Relaxed surfaces of Si5Ti5SSe4 (P4/n)

Miller indices refer to the conventional cell with roughly a = 7.7 Å, c = 8.6 Å. A slab's termination, or an adsorbate's site, needn't be the most stable one. Unless it was free, the lattice is the bulk crystal's, which may come from another functional.

A (001) slab (4 S, 16 Se, 20 Si and 20 Ti atoms), relaxed in r2SCAN:
60
Lattice="7.7045 0 0 0 7.7045 0 0 0 28.9849" pbc="T T F"
Se 6.556 0.394 7.269
Se 5 3.458 7.269
Se 0.394 5 7.269
Se 3.458 6.556 7.269
S 1.926 1.926 7.459
Ti 5.778 5.778 8.344
Ti 4.201 1.17 8.366
Ti 7.356 2.682 8.366
Ti 2.682 4.201 8.366
Ti 1.17 7.356 8.366
Si 2.699 0.382 10.401
Si 0.382 1.153 10.401
Si 5.778 1.926 10.384
Si 3.47 2.699 10.401
Si 1.153 3.47 10.401
Si 6.55 4.237 10.363
Si 4.237 5.007 10.363
Si 1.926 5.778 10.384
Si 7.319 6.55 10.363
Si 5.007 7.319 10.363
Ti 6.53 0.343 12.417
Ti 1.926 1.926 12.416
Ti 5.027 3.509 12.417
Ti 0.343 5.027 12.417
Ti 3.509 6.53 12.417
S 5.778 5.778 13.28
Se 4.23 1.163 13.41
Se 7.327 2.689 13.41
Se 2.689 4.23 13.41
Se 1.163 7.327 13.41
Se 6.542 0.378 15.575
Se 5.015 3.474 15.575
Se 0.378 5.015 15.575
Se 3.474 6.542 15.575
S 1.926 1.926 15.705
Ti 4.195 1.174 16.568
Ti 7.361 2.678 16.568
Ti 2.678 4.195 16.568
Ti 5.778 5.778 16.568
Ti 1.174 7.361 16.568
Si 2.698 0.385 18.622
Si 0.385 1.154 18.622
Si 5.778 1.926 18.601
Si 3.467 2.698 18.622
Si 1.154 3.467 18.622
Si 6.551 4.234 18.583
Si 4.234 5.006 18.583
Si 1.926 5.778 18.601
Si 7.322 6.551 18.583
Si 5.006 7.322 18.583
Ti 6.535 0.349 20.619
Ti 1.926 1.926 20.641
Ti 5.022 3.504 20.619
Ti 0.349 5.022 20.619
Ti 3.504 6.535 20.619
S 5.778 5.778 21.526
Se 4.247 1.148 21.716
Se 7.31 2.704 21.716
Se 2.704 4.247 21.716
Se 1.148 7.31 21.716
